Relaxed crystal structures

PbAl2O5 (Cmcm), relaxed in r2SCAN:
{"group": "Cmcm", "cell": {"a": 3.616, "b": 9.73, "c": 10.544}, "sites": [["Al", "8f", 0, 0.1381, 0.0481], ["Pb", "4c", 0, 0.8199, 0.25], ["O", "4c", 0, 0.21, 0.25], ["O", "8f", 0, 0.0397, 0.6037], ["O", "8f", 0, 0.309, 0.5601]]}
